Relaxed surfaces of LaWN3 (Pna21)

Miller indices refer to the conventional cell with roughly a = 5.6 Å, b = 5.6 Å, c = 24.1 Å. A slab's termination, or an adsorbate's site, needn't be the most stable one. Unless it was free, the lattice is the bulk crystal's, which may come from another functional.

A (010) slab (24 La, 72 N and 24 W atoms), relaxed in r2SCAN with the first 48 atoms held:
120
Lattice="5.6627 0 0 0 24.2579 0 0 0 27.2896" pbc="T T F"
N 2.8 4.057 11.949
N 2.888 20.214 11.931
N 2.828 12.138 11.959
W 3.007 1.848 12.228
La 0.167 3.9 12.238
W 3.018 5.894 12.231
La 0.183 7.952 12.214
La 5.578 12.004 12.229
W 2.656 13.977 12.232
La 5.496 16.029 12.222
W 2.644 18.023 12.229
La 5.479 20.081 12.246
W 2.683 22.047 12.193
La 0.085 24.133 12.231
W 2.979 9.918 12.267
N 2.835 0.009 12.502
N 2.775 8.085 12.529
N 2.862 16.186 12.511
N 4.368 2.23 13.489
N 1.245 5.869 13.504
N 1.192 10.308 13.482
N 4.441 13.964 13.479
N 1.323 18.423 13.516
N 1.318 22.026 13.493
N 1.537 2.23 13.801
N 4.077 5.869 13.786
N 4.023 10.308 13.807
N 1.609 13.964 13.811
N 4.155 18.423 13.773
N 4.15 22.026 13.797
N 0.004 0.009 14.788
N 5.606 8.085 14.761
N 0.031 16.186 14.779
W 0.148 9.918 15.023
La 2.648 20.081 15.043
W 0.175 1.848 15.062
La 2.998 3.9 15.051
W 0.187 5.894 15.058
La 3.015 7.952 15.076
La 2.746 12.004 15.06
W 5.487 13.977 15.057
La 2.665 16.029 15.068
W 5.476 18.023 15.061
W 5.515 22.047 15.096
La 2.916 24.133 15.059
N 5.632 4.057 15.34
N 5.659 12.138 15.331
N 0.056 20.214 15.358
N 1.857 6.007 8.302
N 1.814 10.115 8.335
N 3.869 14.054 8.28
N 1.814 2.048 8.439
N 3.839 18.176 8.428
N 3.917 22.153 8.432
N 5.521 8.058 9.142
N 0.14 16.147 9.185
N 0.015 24.236 9.276
La 2.877 24.22 9.333
W 0.422 6.046 9.354
La 3.042 8.03 9.386
W 0.371 9.996 9.388
La 2.824 12.065 9.45
W 5.279 14.123 9.378
La 2.637 16.083 9.383
W 5.307 18.088 9.434
La 2.634 20.151 9.436
W 0.351 1.942 9.459
La 3.069 4.002 9.462
N 5.581 4.035 9.451
N 5.654 12.093 9.468
N 0.114 20.165 9.479
W 5.364 22.182 9.477
N 3.954 1.875 10.593
N 1.705 18.051 10.613
N 1.754 22.395 10.578
N 4.099 6.208 10.74
N 4.08 9.99 10.755
N 1.533 14.258 10.753
N 1.298 6.219 10.92
N 4.332 14.325 10.907
N 1.267 9.86 10.959
N 1.146 1.878 11.115
N 4.51 18.003 11.077
N 4.571 22.294 11.121
N 3.978 1.878 16.175
N 1.679 18.003 16.212
N 1.74 22.294 16.169
N 4.099 9.86 16.331
N 4.13 6.219 16.37
N 1.501 14.325 16.382
N 1.267 6.208 16.549
N 1.249 9.99 16.535
N 4.364 14.258 16.536
N 1.123 1.875 16.697
N 4.537 18.051 16.677
N 4.585 22.395 16.712
W 3.182 1.942 17.83
La 0.238 4.002 17.828
N 2.75 4.035 17.838
N 2.822 12.093 17.822
La 5.656 12.065 17.84
N 2.946 20.165 17.81
W 2.533 22.182 17.813
W 3.253 6.046 17.935
La 0.211 8.03 17.903
W 3.202 9.996 17.902
W 2.448 14.123 17.911
La 5.469 16.083 17.907
W 2.476 18.088 17.855
La 5.466 20.151 17.854
La 0.046 24.22 17.957
N 2.846 24.236 18.013
N 2.69 8.058 18.147
N 2.972 16.147 18.105
N 4.645 2.048 18.85
N 1.007 18.176 18.862
N 1.085 22.153 18.857
N 4.689 6.007 18.988
N 4.646 10.115 18.955
N 1.037 14.054 19.01

A (010) slab (24 La, 72 N and 24 W atoms), relaxed in r2SCAN with the first 48 atoms held:
120
Lattice="5.6627 0 0 0 24.2579 0 0 0 26.6999" pbc="T T F"
N 5.606 8.085 11.637
N 0.004 0.009 11.664
N 0.031 16.186 11.655
W 0.175 1.848 11.937
La 2.998 3.9 11.927
W 0.187 5.894 11.934
W 0.148 9.918 11.898
La 2.746 12.004 11.936
W 5.487 13.977 11.933
La 2.665 16.029 11.944
W 5.476 18.023 11.936
La 2.648 20.081 11.919
La 2.916 24.133 11.934
La 3.015 7.952 11.951
W 5.515 22.047 11.972
N 5.632 4.057 12.216
N 5.659 12.138 12.207
N 0.056 20.214 12.234
N 4.053 1.835 13.184
N 1.508 6.294 13.221
N 1.513 9.897 13.198
N 4.126 14.359 13.194
N 1.586 17.998 13.209
N 1.64 22.437 13.187
N 1.222 1.835 13.516
N 4.339 6.294 13.479
N 4.344 9.897 13.502
N 1.294 14.359 13.506
N 4.417 17.998 13.491
N 4.471 22.437 13.512
N 2.8 4.057 14.484
N 2.828 12.138 14.493
N 2.888 20.214 14.466
La 0.183 7.952 14.749
W 2.683 22.047 14.728
W 3.007 1.848 14.762
La 0.167 3.9 14.773
W 3.018 5.894 14.766
W 2.979 9.918 14.801
La 5.578 12.004 14.764
W 2.656 13.977 14.767
La 5.496 16.029 14.756
W 2.644 18.023 14.764
La 5.479 20.081 14.781
La 0.085 24.133 14.765
N 2.835 0.009 15.036
N 2.862 16.186 15.045
N 2.775 8.085 15.063
N 1.231 1.944 8.112
N 4.621 6.088 8.121
N 4.585 10.032 8.148
N 1.077 14.159 8.118
N 4.457 18.141 8.126
N 4.512 22.25 8.151
N 2.595 20.213 8.925
La 0.078 3.963 9.027
N 2.874 4.025 9.008
N 2.852 12.107 9.013
La 5.623 12.098 9.04
La 0.088 20.179 9.032
La 0.196 8.024 9.142
La 5.632 16.165 9.127
La 0.02 24.212 9.13
W 2.667 1.954 9.201
W 3.182 5.96 9.176
N 2.699 8.067 9.204
W 3.136 10.04 9.198
W 2.513 14.045 9.189
N 2.764 16.158 9.217
W 3.005 18.14 9.183
W 3.05 22.119 9.187
N 2.871 24.21 9.242
N 4.643 2.149 10.22
N 1.129 5.896 10.307
N 1.078 10.287 10.286
N 4.546 14.066 10.289
N 1.014 18.303 10.251
N 1.032 22.168 10.306
N 1.797 2.079 10.84
N 3.995 5.922 10.814
N 3.926 10.157 10.84
N 1.679 13.977 10.831
N 3.867 18.296 10.813
N 3.906 21.99 10.837
N 4.628 2.079 15.86
N 1.163 5.922 15.886
N 1.094 10.157 15.86
N 4.511 13.977 15.869
N 1.035 18.296 15.887
N 1.075 21.99 15.863
N 3.961 5.896 16.393
N 3.909 10.287 16.414
N 1.715 14.066 16.411
N 3.845 18.303 16.449
N 3.863 22.168 16.394
N 1.811 2.149 16.48
W 5.498 1.954 17.499
W 0.351 5.96 17.524
N 5.53 8.067 17.496
W 0.305 10.04 17.502
W 5.344 14.045 17.511
N 5.596 16.158 17.483
W 0.174 18.14 17.517
W 0.219 22.119 17.512
N 0.04 24.21 17.458
La 3.028 8.024 17.558
La 2.8 16.165 17.573
La 2.852 24.212 17.57
N 0.043 4.025 17.692
La 2.909 3.963 17.673
N 0.02 12.107 17.687
La 2.792 12.098 17.66
La 2.92 20.179 17.668
N 5.426 20.213 17.774
N 1.68 22.25 18.549
N 4.062 1.944 18.588
N 1.79 6.088 18.579
N 1.754 10.032 18.552
N 3.909 14.159 18.582
N 1.626 18.141 18.574

A (111) slab (36 La, 108 N and 36 W atoms), relaxed in r2SCAN with the first 65 atoms held:
180
Lattice="8.0054 0 0 3.9998 24.586 0 0 0 27.489" pbc="T T F"
N 2.194 0.366 11.664
La 3.94 12.506 11.769
La 7.942 12.505 11.77
N 4.042 23.071 11.823
N 7.984 2.178 11.897
N 5.813 0.303 12.043
N 10.258 14.427 12.167
N 5.805 14.815 12.237
W 2.122 2.129 12.274
W 6.128 2.129 12.271
N 6.179 4.364 12.292
N 3.977 2.494 12.406
La 3.888 16.487 12.363
La 7.879 16.485 12.374
N 3.98 6.152 12.588
N 1.78 4.3 12.684
N 6.221 18.406 12.825
W 2.133 6.12 12.939
W 6.134 6.12 12.94
N 2.171 8.344 12.918
N 9.848 18.825 12.9
N 7.978 6.51 13.028
La 3.859 20.484 13.028
La 7.884 20.488 13.005
N 5.752 8.275 13.335
N 3.958 10.541 13.258
W 2.131 10.098 13.542
N 9.828 22.377 13.499
W 6.081 10.09 13.593
N 7.965 10.062 13.635
N 6.192 12.334 13.634
N 6.275 22.783 13.571
La 4.059 24.453 13.864
La 8.063 24.453 13.863
N 9.811 12.271 14.013
W 5.877 14.136 14.004
W 9.883 14.137 14.001
N 8.028 14.525 13.994
N 1.747 1.814 14.104
N 6.2 2.204 14.163
N 10.226 16.324 14.31
N 4.021 14.063 14.374
La 4.126 3.83 14.57
La 8.117 3.828 14.581
N 5.826 16.26 14.702
W 5.871 18.13 14.653
W 9.872 18.13 14.654
N 4.027 18.528 14.695
N 5.784 5.794 14.759
N 2.158 6.214 14.823
N 8.025 18.048 14.997
N 6.254 20.298 14.971
La 8.146 7.827 15.235
La 4.121 7.823 15.258
N 4.04 22.086 15.262
W 5.924 22.1 15.31
N 2.178 9.771 15.397
N 9.834 20.229 15.388
W 9.875 22.091 15.361
N 5.731 10.178 15.46
N 10.2 24.3 15.613
La 3.942 11.854 15.72
La 7.946 11.854 15.719
N 3.985 1.527 15.847
N 8.048 22.419 15.772
N 4.102 2.836 7.936
N 7.804 2.786 8.205
La 7.914 13.316 8.172
N 1.989 1.05 8.253
W 2.233 2.832 8.336
N 6.309 15.311 8.254
N 9.824 15.633 8.296
N 1.875 5.014 8.402
W 5.997 3.178 8.497
La 7.947 17.097 8.74
La 3.817 17.173 8.666
N 7.94 7.051 8.785
N 10.257 19.112 8.83
N 5.977 4.952 8.945
N 5.784 19.439 8.876
W 2.081 6.727 9.022
N 3.972 6.984 9.039
N 5.984 9.027 9.028
N 9.499 22.737 9.021
W 6.141 6.977 9.123
N 7.944 11.274 9.241
La 3.787 21.226 9.2
La 7.744 21.222 9.235
N 1.883 8.962 9.405
N 10.075 12.991 9.479
N 5.763 22.863 9.521
N 10.342 23.622 9.584
La 4.002 0.478 9.749
W 5.985 10.725 9.669
W 2.009 10.766 9.695
N 3.944 10.916 9.734
La 0.131 0.723 9.801
N 5.895 12.958 9.879
W 5.872 14.822 9.991
W 9.996 14.765 9.953
N 5.763 2.366 10.118
N 3.993 15.258 10.101
N 2.203 2.921 10.196
N 8.045 14.758 10.344
N 6.229 17.01 10.431
La 8.188 4.52 10.551
La 4.061 4.569 10.664
N 9.816 16.988 10.708
W 5.838 18.866 10.661
W 9.877 18.871 10.665
N 8.012 19.232 10.697
N 1.806 6.436 10.817
N 6.139 6.957 10.923
N 3.998 18.688 10.997
N 10.327 20.95 11.075
La 4.045 8.497 11.167
La 8.152 8.465 11.256
N 7.996 22.787 11.33
N 6.201 10.459 11.441
N 5.832 20.854 11.435
W 5.827 22.792 11.372
W 9.871 22.792 11.399
N 9.721 10.849 11.496
N 5.853 24.199 16.001
N 6.283 13.747 16.099
N 9.744 14.069 16.157
W 2.061 1.533 16.306
W 6.021 1.542 16.307
N 8.006 1.732 16.382
N 2.167 3.657 16.358
La 3.921 15.828 16.427
La 7.907 15.881 16.448
N 5.875 3.601 16.649
N 8.011 5.476 16.661
N 10.186 17.792 16.753
N 5.848 18.191 16.82
W 2.05 5.579 17.02
W 6.053 5.58 17.015
N 4.009 5.725 17.015
N 6.122 7.619 16.965
La 3.883 19.751 16.983
La 7.913 19.767 17.026
N 7.972 9.766 17.226
N 1.88 7.569 17.268
N 5.917 21.889 17.544
N 3.99 9.428 17.558
W 6.008 9.652 17.648
N 10.164 22.207 17.561
La 4.013 23.819 17.559
W 2.046 9.611 17.653
La 8.017 23.83 17.698
N 1.988 11.635 17.754
N 3.994 13.656 17.839
W 5.986 13.61 17.87
W 9.986 13.646 17.882
N 5.98 11.608 18.013
N 5.707 1.188 18.108
N 2.199 1.504 18.175
La 3.998 3.254 18.22
La 8.104 3.356 18.211
N 5.982 15.656 18.15
N 7.994 13.506 18.437
N 10.014 15.596 18.472
W 5.881 17.536 18.515
W 9.957 17.451 18.519
N 8.001 17.642 18.589
N 1.817 5.121 18.812
N 6.121 5.469 18.868
La 8.03 7.346 18.899
La 4.143 7.41 18.885
N 4.008 17.627 18.858
N 10.027 19.72 18.857
N 6.011 19.635 19.237
W 10.005 21.462 19.228
La 8.036 11.268 19.347
W 5.91 21.394 19.297
N 6.209 9.005 19.358
N 1.644 9.261 19.407
N 8.114 21.943 19.537
N 4.038 21.921 19.679

A (111) slab (36 La, 108 N and 36 W atoms), relaxed in r2SCAN with the first 65 atoms held:
180
Lattice="8.0054 0 0 3.9998 24.586 0 0 0 27.489" pbc="T T F"
N 2.194 0.366 11.664
La 3.94 12.506 11.769
La 7.942 12.505 11.77
N 4.042 23.071 11.823
N 7.984 2.178 11.897
N 5.813 0.303 12.043
N 10.258 14.427 12.167
N 5.805 14.815 12.237
W 2.122 2.129 12.274
W 6.128 2.129 12.271
N 6.179 4.364 12.292
N 3.977 2.494 12.406
La 3.888 16.487 12.363
La 7.879 16.485 12.374
N 3.98 6.152 12.588
N 1.78 4.3 12.684
N 6.221 18.406 12.825
W 2.133 6.12 12.939
W 6.134 6.12 12.94
N 2.171 8.344 12.918
N 9.848 18.825 12.9
N 7.978 6.51 13.028
La 3.859 20.484 13.028
La 7.884 20.488 13.005
N 5.752 8.275 13.335
N 3.958 10.541 13.258
W 2.131 10.098 13.542
N 9.828 22.377 13.499
W 6.081 10.09 13.593
N 7.965 10.062 13.635
N 6.192 12.334 13.634
N 6.275 22.783 13.571
La 4.059 24.453 13.864
La 8.063 24.453 13.863
N 9.811 12.271 14.013
W 5.877 14.136 14.004
W 9.883 14.137 14.001
N 8.028 14.525 13.994
N 1.747 1.814 14.104
N 6.2 2.204 14.163
N 10.226 16.324 14.31
N 4.021 14.063 14.374
La 4.126 3.83 14.57
La 8.117 3.828 14.581
N 5.826 16.26 14.702
W 5.871 18.13 14.653
W 9.872 18.13 14.654
N 4.027 18.528 14.695
N 5.784 5.794 14.759
N 2.158 6.214 14.823
N 8.025 18.048 14.997
N 6.254 20.298 14.971
La 8.146 7.827 15.235
La 4.121 7.823 15.258
N 4.04 22.086 15.262
W 5.924 22.1 15.31
N 2.178 9.771 15.397
N 9.834 20.229 15.388
W 9.875 22.091 15.361
N 5.731 10.178 15.46
N 10.2 24.3 15.613
La 3.942 11.854 15.72
La 7.946 11.854 15.719
N 3.985 1.527 15.847
N 8.048 22.419 15.772
N 4.099 2.831 7.933
N 7.796 2.782 8.203
La 7.914 13.318 8.173
N 1.986 1.052 8.256
W 2.235 2.835 8.34
N 6.312 15.304 8.258
N 9.817 15.62 8.296
N 1.874 5.007 8.408
W 5.993 3.176 8.5
La 7.944 17.092 8.742
La 3.811 17.17 8.672
N 7.939 7.04 8.781
N 10.259 19.118 8.832
N 5.971 4.949 8.947
N 5.783 19.443 8.877
W 2.085 6.725 9.025
N 3.968 6.976 9.046
N 5.981 9.019 9.035
N 9.498 22.737 9.023
W 6.146 6.976 9.125
N 7.938 11.273 9.236
La 3.786 21.221 9.2
La 7.745 21.216 9.235
N 1.879 8.955 9.401
N 10.071 12.984 9.495
N 5.764 22.865 9.519
N 10.343 23.623 9.579
La 3.997 0.475 9.74
W 5.988 10.722 9.669
W 2.009 10.761 9.695
N 3.942 10.913 9.731
La 0.129 0.725 9.799
N 5.891 12.956 9.887
W 5.871 14.819 9.997
W 9.994 14.762 9.959
N 5.758 2.363 10.122
N 3.991 15.261 10.107
N 2.202 2.917 10.201
N 8.042 14.759 10.357
N 6.229 17.013 10.43
La 8.186 4.522 10.549
La 4.061 4.572 10.666
N 9.812 16.989 10.703
W 5.836 18.869 10.663
W 9.875 18.873 10.667
N 8.012 19.235 10.697
N 1.802 6.433 10.818
N 6.141 6.948 10.926
N 3.997 18.682 10.996
N 10.33 20.952 11.077
La 4.049 8.498 11.167
La 8.154 8.467 11.26
N 7.995 22.783 11.329
N 6.202 10.454 11.443
N 5.829 20.855 11.436
W 5.829 22.794 11.366
W 9.872 22.795 11.396
N 9.714 10.835 11.497
N 5.801 24.238 15.979
N 6.275 13.733 16.109
N 9.743 14.046 16.159
W 2.13 1.51 16.274
W 6.107 1.528 16.281
N 7.992 1.835 16.376
N 2.195 3.69 16.361
La 3.918 15.817 16.415
La 7.903 15.876 16.424
N 5.745 3.606 16.614
N 7.989 5.374 16.637
N 10.186 17.786 16.756
N 5.854 18.164 16.818
N 6.174 7.57 16.95
W 2.125 5.595 17.002
W 6.127 5.606 16.989
N 3.996 5.804 17.035
La 3.892 19.725 16.988
La 7.928 19.737 17.033
N 1.763 7.55 17.221
N 7.959 9.795 17.242
N 3.987 9.318 17.538
N 5.938 21.939 17.543
W 2.058 9.613 17.639
W 6.012 9.68 17.643
N 10.172 22.233 17.57
La 4.052 23.793 17.629
N 2.04 11.603 17.749
La 8.062 23.815 17.713
N 3.994 13.659 17.849
W 5.971 13.603 17.878
W 9.983 13.627 17.882
N 5.931 11.587 18.039
N 5.713 1.188 18.089
N 2.172 1.513 18.156
La 4.108 3.234 18.243
N 6.002 15.64 18.163
La 8.19 3.367 18.252
N 8.004 13.448 18.44
N 10.002 15.582 18.464
W 9.956 17.429 18.523
W 5.883 17.515 18.517
N 8.008 17.653 18.601
N 1.774 5.184 18.808
N 6.093 5.413 18.851
La 8.088 7.325 18.935
La 4.199 7.403 18.948
N 4.014 17.62 18.866
N 10.039 19.73 18.851
N 6.011 19.647 19.199
W 10.021 21.464 19.234
N 6.19 8.96 19.338
W 5.937 21.403 19.29
N 1.659 9.236 19.394
La 8.046 11.243 19.356
N 8.121 21.942 19.54
N 4.056 21.948 19.669

A (100) slab (24 La, 72 N and 24 W atoms), relaxed in r2SCAN with the first 48 atoms held:
120
Lattice="5.6587 0 0 0 24.2579 0 0 0 26.781" pbc="T T F"
W 2.866 2.211 11.827
La 0.016 4.177 11.791
W 2.83 6.235 11.788
La 5.65 8.229 11.808
W 2.827 10.281 11.799
La 5.658 12.254 11.89
N 2.531 16.173 11.918
N 3.11 20.201 11.944
N 3.128 4.044 12.031
N 2.549 8.072 12.006
N 3.101 12.12 11.971
N 2.558 24.249 11.978
La 0.001 0.125 12.06
W 2.793 14.34 12.123
La 0.008 20.358 12.141
La 5.643 16.306 12.158
W 2.828 18.364 12.162
W 2.831 22.41 12.15
N 1.252 13.949 13.166
N 1.274 18.389 13.22
N 4.41 22.422 13.197
N 1.263 2.232 13.293
N 1.286 5.835 13.298
N 4.4 9.899 13.269
N 4.092 14.361 13.488
N 4.115 17.964 13.483
N 1.57 22.028 13.512
N 4.081 1.821 13.615
N 4.103 6.26 13.561
N 1.581 10.293 13.584
La 2.813 4.177 14.623
W 5.658 6.235 14.619
La 2.838 8.229 14.64
W 0.002 10.281 14.631
W 5.622 2.211 14.658
La 2.83 12.254 14.721
N 0.299 16.173 14.75
N 0.281 8.072 14.837
N 5.387 12.12 14.803
N 5.378 20.201 14.775
N 0.272 24.249 14.81
La 2.829 0.125 14.891
N 5.36 4.044 14.863
W 0.037 14.34 14.954
La 2.845 16.306 14.99
W 0.001 18.364 14.993
La 2.821 20.358 14.973
W 5.657 22.41 14.981
N 3.832 6.132 8.075
N 1.764 10.197 8.091
N 4.091 14.239 8.129
N 3.837 2.038 8.183
N 4.046 18.186 8.209
N 1.577 22.277 8.189
La 2.636 4.06 8.891
N 0.107 4.141 8.995
N 0.123 8.045 8.996
La 2.758 8.154 9.005
La 2.912 12.351 9.019
N 0.061 0.143 9.149
W 5.322 6.122 9.06
W 0.295 10.261 9.11
N 5.533 12.083 9.116
W 5.334 1.975 9.153
N 0.321 16.219 9.161
La 2.737 24.159 9.184
W 5.49 14.371 9.288
La 2.781 16.3 9.334
W 5.452 18.229 9.339
La 2.843 20.255 9.272
N 5.541 20.255 9.284
W 0.169 22.153 9.341
N 1.768 2.187 10.334
N 1.779 5.993 10.284
N 3.938 9.902 10.326
N 1.704 13.905 10.281
N 1.761 18.374 10.333
N 3.911 22.41 10.281
N 4.546 6.202 10.769
N 1.131 10.226 10.8
N 4.523 14.355 10.837
N 4.578 2.018 10.87
N 4.537 18.019 10.883
N 1.093 22.206 10.911
N 1.693 2.226 15.944
N 1.708 5.89 15.898
N 3.923 10.077 15.87
N 1.749 14.147 15.911
N 1.717 18.331 16.012
N 3.96 22.355 15.981
N 4.591 6.245 16.448
N 4.597 14.316 16.447
N 4.533 1.777 16.5
N 1.081 10.281 16.5
N 4.609 18.122 16.497
N 1.109 22.031 16.455
La 5.61 4.171 17.446
W 2.622 6.1 17.442
W 2.998 10.024 17.439
W 2.661 2.242 17.493
La 0.014 8.126 17.509
N 2.712 8.126 17.496
N 3.15 4.09 17.62
La 5.567 12.03 17.597
N 2.891 12.272 17.632
W 2.505 14.104 17.628
W 2.493 18.251 17.721
W 3.124 22.39 17.671
N 2.704 24.212 17.665
La 0.082 0.222 17.762
N 2.937 16.27 17.786
N 2.952 20.174 17.785
La 5.587 20.282 17.776
La 5.466 16.189 17.89
N 1.217 6.057 18.572
N 4.406 10.148 18.592
N 1.008 14.167 18.598
N 1.262 2.11 18.652
N 1.003 18.261 18.706
N 4.593 22.326 18.69
